Relaxed structures from a DFT study of the aqueous equilibrium [LaF3(H2O)5] ⇌ [LaF3(OH)(H2O)3]⁻ + H2O + H⁺

They can include metastable forms and fragments. Learned potentials proposed many of the starting structures.

A dissolved species with 12 outer waters (3 F, 36 H, 1 La and 18 O atoms, singlet), relaxed in B3LYP-D4 in a continuum of water:
58
pbc="F F F"
La -1.188 0.437 -0.152
F -2.608 -0.382 1.643
F 0.283 2.272 -0.907
F -3.246 0.203 -1.321
O -0.319 1.416 2.21
O -0.444 -0.216 -2.625
O 2.751 1.591 -0.225
O 1.238 -0.655 0.421
O -2.529 2.688 0.333
H -0.926 -0.85 -3.217
H 0.608 1.762 2.275
H 3.161 1.234 -1.043
H 1.29 -1.005 1.343
H -3.077 2.514 1.135
H -0.375 0.722 2.886
H -0.034 0.494 -3.17
H 1.871 1.928 -0.519
H -1.886 3.391 0.575
H 1.881 0.088 0.357
O -1.225 -2.248 -0.337
H -2.045 -2.458 -0.841
H -0.499 -2.565 -0.896
O -3.995 1.697 2.459
H -3.509 0.859 2.244
H -3.661 1.967 3.328
O 1.068 1.934 -3.464
H 1.924 1.476 -3.326
H 0.801 2.203 -2.556
O -3.494 -2.278 -1.897
H -3.534 -1.298 -1.689
H -4.378 -2.639 -1.739
O 2.912 0.261 4.167
H 3.822 -0.067 4.103
H 2.351 -0.458 3.786
O 1.75 -1.739 -2.045
H 0.974 -1.196 -2.335
H 1.722 -1.594 -1.072
O 2.251 2.3 2.436
H 2.58 1.601 3.051
H 2.621 2.065 1.561
O 0.408 -3.937 -3.053
H 0.966 -3.252 -2.611
H 0.12 -4.528 -2.342
O 3.358 0.422 -2.686
H 2.92 -0.449 -2.522
H 4.188 0.227 -3.146
O -1.646 -2.254 -3.962
H -0.971 -2.911 -3.671
H -2.39 -2.367 -3.33
O -0.323 4.398 0.548
H 0.146 4.321 1.392
H 0.026 3.655 -0.003
O -1.331 -1.355 3.689
H -1.866 -0.992 2.931
H -1.544 -0.797 4.452
O 1.254 -1.591 2.989
H 0.308 -1.518 3.292
H 1.494 -2.524 3.095

A dissolved species with 12 outer waters (3 F, 36 H, 1 La and 18 O atoms, singlet), relaxed in B3LYP-D4 in a continuum of water:
58
pbc="F F F"
La -1.049 0.161 -0.403
F -1.821 -0.705 1.769
F -0.175 2.197 -1.402
F -2.962 -0.206 -1.757
O 0.012 1.695 1.561
O -0.01 -0.394 -2.793
O 2.413 1.825 -1.103
O 1.506 -0.576 -0.062
O -2.846 2.075 0.288
H -0.223 -1.222 -3.283
H 0.87 2.165 1.465
H 2.62 2.322 -0.282
H 1.807 -0.739 0.864
H -3.098 1.91 1.226
H 0.09 1.178 2.393
H 0.95 -0.242 -2.947
H 1.46 2.039 -1.274
H -2.392 2.943 0.268
H 1.987 0.225 -0.385
O -1.124 -2.551 -0.774
H -1.75 -2.767 -1.498
H -0.235 -2.875 -1.045
O -0.704 -2.667 -4.234
H -1.594 -2.74 -3.816
H -0.218 -3.443 -3.914
O -1.447 -3.372 1.824
H -1.606 -2.427 2.043
H -1.432 -3.317 0.841
O -3.021 -2.541 -2.797
H -3.126 -1.61 -2.441
H -3.897 -2.954 -2.788
O 0 -0.137 3.671
H -0.707 -0.467 3.072
H 0.808 -0.605 3.363
O 2.712 0.085 -3.22
H 2.823 0.703 -2.464
H 3.228 -0.699 -2.979
O 1.546 -3.11 -1.005
H 1.698 -2.151 -0.814
H 2.1 -3.333 -1.767
O 2.168 -1.381 2.475
H 3.08 -1.392 2.802
H 1.929 -2.329 2.279
O 1.303 -3.823 1.736
H 1.445 -3.735 0.77
H 0.329 -3.696 1.848
O -3.441 1.105 2.81
H -2.846 0.369 2.522
H -2.97 1.54 3.536
O 2.38 3.172 1.295
H 2.989 3.213 2.048
H 1.963 4.071 1.224
O -1.156 4.296 -0.256
H -0.739 3.545 -0.766
H -1.56 4.871 -0.922
O 1.015 5.487 0.924
H 0.725 5.905 1.749
H 0.191 5.11 0.522

A dissolved species (3 F, 7 H, 1 La and 4 O atoms, charge -1, singlet), relaxed in B3LYP-D4 in a continuum of water:
15
pbc="F F F"
La 0.752 -0.388 -0.937
F 2.252 1.447 -0.8
F 0.016 -0.445 -3.122
F 2.416 -1.959 -1.227
O 0.674 0.286 1.948
O -2.062 -0.644 -0.509
O -0.241 -1.88 0.853
O -0.207 2.368 -0.759
H -0.01 -2.809 0.99
H -2.428 0.079 0.023
H 0.776 2.394 -0.698
H 0.273 -0.621 1.792
H -1.619 -1.26 0.144
H -0.073 0.862 2.166
H -0.52 2.57 0.135

A dissolved species (3 F, 1 H, 1 La and 1 O atoms, charge -1, singlet), relaxed in B3LYP-D4 in a continuum of water:
6
pbc="F F F"
La -0.444 0.08 -0.294
F -0.122 1.484 -2.106
F -1.377 -1.917 -1
F -1.75 1.044 1.352
O 1.714 -0.404 0.562
H 1.979 -0.287 1.486

A dissolved species (3 F, 3 H, 1 La and 2 O atoms, charge -1, singlet), relaxed in B3LYP-D4 in a continuum of water:
9
pbc="F F F"
La 0.671 0.034 0.71
F 2.096 0.722 2.422
F -0.901 -1.076 2.005
F 2.246 -1.217 -0.46
O 0.08 2.166 -0.182
O -0.811 -0.851 -1.435
H -0.783 2.574 -0.021
H -1.729 -0.539 -1.489
H -0.87 -1.812 -1.552

A dissolved species (3 F, 1 H, 1 La and 1 O atoms, charge -1, singlet), relaxed in B3LYP-D4 in a continuum of water:
6
pbc="F F F"
La 0.462 -0.108 -0.246
F 1.996 -0.342 1.475
F 0.536 -1.905 -1.701
F 0.864 1.878 -1.363
O -1.74 -0.1 0.628
H -2.118 0.577 1.206

A dissolved species (3 F, 1 H, 1 La and 1 O atoms, charge -1, singlet), relaxed in B3LYP-D4 in a continuum of water:
6
pbc="F F F"
La 0.188 -0.413 -0.268
F 0.233 0.437 -2.419
F 2.265 -1.13 0.453
F -1.284 -2.196 -0.122
O -0.488 1.233 1.297
H -0.915 2.069 1.06

A dissolved species (3 F, 3 H, 1 La and 2 O atoms, charge -1, singlet), relaxed in B3LYP-D4 in a continuum of water:
9
pbc="F F F"
La 0.568 -0.254 0.753
F 1.526 -0.304 2.879
F 2.476 -0.749 -0.484
F -1.121 -1.783 1.219
O -0.067 2.039 0.616
O -0.571 -0.644 -1.72
H -1.541 -0.651 -1.728
H -0.944 2.355 0.874
H -0.325 -0.009 -2.411

A dissolved species (3 F, 1 H, 1 La and 1 O atoms, charge -1, singlet), relaxed in B3LYP-D4 in a continuum of water:
6
pbc="F F F"
La 0.209 -0.151 -0.482
F 0.686 -2.388 -0.832
F -1.349 0.602 -2.02
F 2.074 1.218 -0.526
O -0.756 -0.051 1.68
H -0.864 0.771 2.18

A dissolved species (3 F, 1 H, 1 La and 1 O atoms, charge -1, singlet), relaxed in B3LYP-D4 in a continuum of water:
6
pbc="F F F"
La 0.01 0.486 -0.208
F -1.569 2.066 0.394
F -0.074 0.013 -2.47
F 2.145 1.217 0.301
O -0.518 -1.483 1.001
H 0.005 -2.297 0.982

A dissolved species with 12 outer waters (3 F, 27 H, 1 La and 14 O atoms, charge -1, singlet), relaxed in B3LYP-D4 in a continuum of water:
45
pbc="F F F"
La 1.125 -0.314 -0.528
F 2.423 0.632 1.188
F 0.054 -1.888 0.843
F 2.652 -1.087 -2.111
O 0.195 1.895 -0.959
O -0.777 -0.822 -2.331
H -0.021 1.991 -1.903
H -1.67 -0.7 -1.924
H -0.782 -1.722 -2.745
O -0.721 -3.34 -3.368
H -1.178 -3.481 -4.211
H -1.209 -3.888 -2.696
O 2.662 1.581 5.34
H 3.136 2.418 5.219
H 2.032 1.528 4.568
O -2.058 1.676 0.362
H -2.511 2.532 0.343
H -1.198 1.811 -0.16
O 2.105 -3.375 -3.367
H 2.318 -2.526 -2.91
H 1.125 -3.406 -3.382
O -3.117 -0.378 -0.986
H -3.935 -0.141 -1.448
H -2.832 0.434 -0.48
O -2.393 -2.7 0.394
H -1.465 -2.411 0.603
H -2.775 -1.928 -0.076
O 4.41 -0.545 5.137
H 3.782 0.213 5.226
H 4.207 -1.121 5.889
O 0.96 1.327 3.265
H 0.563 2.199 3.033
H 1.514 1.078 2.481
O 0.993 4.106 0.144
H 0.686 3.262 -0.337
H 0.606 4.84 -0.355
O -1.966 -4.685 -1.389
H -2.175 -3.966 -0.729
H -2.823 -5.071 -1.625
O -0.133 3.791 2.589
H 0.225 4.478 3.172
H 0.274 3.97 1.7
O -0.423 1.43 -3.885
H -1.299 1.726 -4.174
H -0.586 0.578 -3.416

A dissolved species with 12 outer waters (3 F, 27 H, 1 La and 14 O atoms, charge -1, singlet), relaxed in B3LYP-D4 in a continuum of water:
45
pbc="F F F"
La 1.03 -0.258 0.131
F 2.333 0.766 1.793
F -0.523 -1.282 1.6
F 2.654 -1.6 -0.879
O 0.504 1.894 -0.866
O -0.471 -0.993 -1.936
H 0.554 1.81 -1.834
H -1.408 -0.701 -1.821
H -0.498 -1.969 -2.133
O -2.116 -4.313 -0.258
H -2.521 -3.453 0.042
H -2.834 -4.963 -0.263
O -2.022 2.199 -0.251
H -2.313 3.061 -0.58
H -1.042 2.125 -0.507
O 3.44 3.685 4.831
H 3.923 4.131 4.119
H 2.697 3.214 4.373
O 2.131 -4.066 -1.553
H 2.384 -3.133 -1.312
H 2.721 -4.311 -2.28
O 1.494 4.152 -0.059
H 1.148 3.257 -0.402
H 2.425 4 0.16
O 1.359 2.378 3.635
H 0.857 3.071 3.147
H 1.718 1.775 2.935
O -2.936 -1.908 0.655
H -2.069 -1.642 1.049
H -3.067 -1.271 -0.081
O 0.63 0.829 -3.697
H -0.067 1.109 -4.308
H 0.217 0.116 -3.153
O -2.976 -0.024 -1.395
H -3.636 0.149 -2.082
H -2.72 0.862 -1.015
O 0.024 4.37 2.207
H 0.194 5.236 2.607
H 0.575 4.355 1.38
O 0.058 -3.937 1.548
H -0.656 -4.242 0.953
H -0.115 -2.973 1.627
O -0.469 -3.653 -2.38
H 0.449 -3.876 -2.089
H -1.06 -3.975 -1.661

A dissolved species with 12 outer waters (3 F, 31 H, 1 La and 16 O atoms, charge -1, singlet), relaxed in B3LYP-D4 in a continuum of water:
51
pbc="F F F"
La 0.511 -0.869 0.249
F 2.3 0.668 0.052
F 1.417 -1.622 -1.879
F 1.949 -2.491 1.293
O 0.796 0.183 2.697
O -1.776 -1.002 -1.388
O -1.218 -2.032 1.652
O -1.051 1.261 0.039
H -0.799 -2.708 2.213
H -2.05 -0.145 -1.012
H -0.776 1.853 -0.7
H -0.1 0.086 3.089
H -2.35 -1.686 -0.95
H 0.982 1.148 2.766
H -1.278 1.817 0.824
O -1.922 -0.143 3.252
H -1.72 -0.939 2.634
H -2.257 -0.511 4.082
O 0.147 -3.241 -3.621
H -0.522 -2.614 -3.956
H 0.638 -2.705 -2.959
O 0.686 -3.876 3.136
H 0.859 -3.444 3.985
H 1.222 -3.363 2.476
O 0.797 0.405 -3.538
H -0.028 0.017 -3.903
H 1.119 -0.297 -2.924
O 1.074 2.941 2.831
H 1.671 3.123 2.049
H 1.5 3.344 3.601
O 2.655 3.153 0.7
H 2.548 2.203 0.417
H 2.284 3.684 -0.042
O -1.647 2.499 2.395
H -1.797 1.613 2.797
H -0.723 2.732 2.635
O -1.565 -0.995 -4.091
H -1.787 -0.979 -3.126
H -2.38 -0.766 -4.562
O 1.582 4.532 -1.469
H 1.035 5.287 -1.203
H 0.939 3.85 -1.783
O -0.165 2.554 -2.212
H -0.885 2.878 -2.775
H 0.219 1.772 -2.701
O -3.031 -2.902 0.049
H -2.353 -2.616 0.761
H -3.901 -2.659 0.399
O 3.38 -3.231 -0.868
H 2.987 -3.079 0.021
H 2.787 -2.689 -1.429

A dissolved species with 12 outer waters (3 F, 31 H, 1 La and 16 O atoms, charge -1, singlet), relaxed in B3LYP-D4 in a continuum of water:
51
pbc="F F F"
La 1.652 0.093 0.88
F 2.969 1.424 2.343
F 1.884 0.318 -1.473
F 3.503 -1.361 0.867
O 0.091 0.079 3.191
O -2.371 -1.583 0.277
O 0.055 -1.708 1.26
O 0.269 2.406 0.639
H 0.33 -2.605 0.994
H -2.815 -0.795 0.654
H 0.901 3.073 1.007
H -0.174 -0.767 2.752
H -1.438 -1.603 0.674
H -0.634 0.727 3.025
H -0.469 2.35 1.295
O -0.116 0.528 -3.179
H 0.617 0.417 -2.522
H -0.872 0.001 -2.826
O -1.74 1.99 2.458
H -2.523 1.623 1.968
H -2.078 2.692 3.033
O -3.666 0.847 0.984
H -4.596 0.884 1.254
H -3.633 1.204 0.052
O -3.401 1.649 -1.571
H -3.138 0.774 -1.937
H -2.567 2.178 -1.625
O -0.93 2.882 -1.826
H -0.478 2.756 -0.959
H -0.602 2.141 -2.383
O 3.223 -3.3 -0.89
H 3.101 -2.796 -1.728
H 3.381 -2.591 -0.213
O 2.292 3.871 1.781
H 2.619 2.981 2.089
H 2.047 4.35 2.587
O 0.881 -4.29 0.099
H 1.135 -5 0.707
H 1.737 -3.97 -0.29
O -2.333 -0.832 -2.275
H -2.709 -1.529 -2.832
H -2.324 -1.192 -1.339
O 1.494 0.056 5.548
H 0.912 -0.301 6.234
H 0.948 0.047 4.727
O 2.975 -1.553 -3.042
H 2.299 -1.617 -3.752
H 2.63 -0.835 -2.46
O 0.902 -1.351 -4.945
H 0.285 -2.099 -4.932
H 0.474 -0.661 -4.38

A dissolved species with 12 outer waters (3 F, 35 H, 1 La and 18 O atoms, charge -1, singlet), relaxed in B3LYP-D4 in a continuum of water:
57
pbc="F F F"
La -0.429 0.801 -0.385
F 0.234 2.808 0.938
F 0.137 -0.971 -1.892
F -0.095 2.348 -2.145
O -2.15 1.073 1.704
O -2.109 3.826 1.675
O -2.654 0.451 -1.448
O 2.276 0.79 -0.499
O 0.068 -1.239 1.301
O -2.106 -2.787 0.743
H -2.396 2.023 1.771
H -2.954 0.559 1.459
H -1.181 3.588 1.432
H -2.044 4.259 2.54
H -3.1 1.277 -1.685
H 2.507 1.603 -1.01
H 2.725 0.861 0.382
H -0.082 -0.87 2.206
H -0.692 -1.861 1.144
H -1.919 -2.969 -0.209
H -2.812 -2.101 0.719
O 3.425 0.61 1.969
H 2.738 1.061 2.51
H 3.193 -0.347 1.971
O -3.468 -1.49 -3.032
H -3.183 -0.714 -2.447
H -4.372 -1.699 -2.754
O 3.621 -1.596 -1.078
H 3.103 -2.047 -1.785
H 3.189 -0.715 -0.996
O 2.07 4.61 0.316
H 1.385 3.952 0.592
H 2.792 4.502 0.953
O 2.708 -2.074 1.521
H 3.054 -2.035 0.598
H 1.748 -1.876 1.424
O 2.428 3.098 -2.019
H 1.469 2.883 -2.158
H 2.417 3.725 -1.262
O -0.523 0.051 3.673
H -1.228 0.447 3.11
H 0.185 0.734 3.652
O -3.881 -0.652 0.548
H -4.841 -0.685 0.428
H -3.49 -0.22 -0.292
O -1.479 -3.038 -1.938
H -0.844 -2.276 -1.906
H -2.267 -2.643 -2.387
O 1.938 -2.491 -3.101
H 1.483 -3.361 -3.123
H 1.264 -1.885 -2.705
O 1.371 2.016 3.186
H 1.546 2.772 3.765
H 0.941 2.386 2.372
O 0.265 -4.776 -3.139
H -0.447 -4.232 -2.717
H 0.469 -5.467 -2.491

A dissolved species with 12 outer waters (3 F, 35 H, 1 La and 18 O atoms, charge -1, singlet), relaxed in B3LYP-D4 in a continuum of water:
57
pbc="F F F"
La 0.584 -0.002 -0.831
F 1.048 1.997 0.514
F 1.697 -1.944 -1.643
F 0.878 1.657 -2.603
O -1.653 -0.036 0.549
O -0.336 3.629 -1.073
O -1.265 -0.591 -2.413
O 3.241 0.545 -0.46
O 1.115 -1.209 1.508
O -0.645 -3.169 -2.226
H -1.763 0.623 1.278
H -2.393 0.151 -0.079
H 0.174 3.178 -0.359
H -0.072 3.094 -1.849
H -1.066 -0.292 -3.316
H 3.497 0.983 -1.308
H 3.069 1.282 0.149
H 1.087 -0.628 2.315
H 0.337 -1.806 1.632
H 0.295 -2.967 -2.023
H -1.01 -2.239 -2.342
O 0.39 2.741 2.876
H 0.743 3.612 3.108
H 0.71 2.535 1.952
O 4.008 -3.001 -0.874
H 3.162 -2.619 -1.212
H 3.936 -2.87 0.097
O -0.24 0.899 -4.884
H 0.182 1.251 -4.062
H -0.898 1.565 -5.13
O -2.201 1.928 2.372
H -2.506 2.414 1.567
H -1.336 2.335 2.607
O 3.542 -2.464 1.854
H 2.648 -2.056 1.75
H 3.394 -3.258 2.389
O 3.497 1.756 -2.922
H 2.509 1.821 -2.888
H 3.815 2.671 -2.899
O -1.636 -4.437 -0.057
H -2.55 -4.688 -0.258
H -1.306 -3.972 -0.875
O -1.346 -2.424 1.789
H -1.502 -3.194 1.189
H -1.6 -1.631 1.258
O -1.846 -0.547 3.964
H -2.145 0.21 3.425
H -1.803 -1.296 3.338
O 0.865 0.195 3.831
H -0.064 -0.09 3.992
H 0.78 1.149 3.607
O -2.885 3.015 -0.116
H -3.133 2.205 -0.611
H -2.005 3.26 -0.49
O -3.329 0.582 -1.495
H -4.125 0.053 -1.644
H -2.546 0.095 -1.966
